Relaxed crystal structures

Hf3Cu4Si4 (Immm), relaxed in r2SCAN:
{"group": "Immm", "cell": {"a": 3.894, "b": 6.32, "c": 12.937}, "sites": [["Hf", "2a", 0, 0, 0], ["Hf", "4j", 0.5, 0, 0.3756], ["Cu", "8l", 0, 0.3069, 0.3299], ["Si", "4h", 0, 0.1918, 0.5], ["Si", "4i", 0, 0, 0.2155]]}

Hf2SiAs2Te (P-4m2), relaxed in r2SCAN:
{"group": "P-4m2", "cell": {"a": 3.817, "c": 8.2}, "sites": [["Hf", "2g", 0, 0.5, 0.2788], ["Si", "1a", 0, 0, 0], ["Te", "1b", 0.5, 0.5, 0], ["As", "2g", 0, 0.5, 0.6176]]}
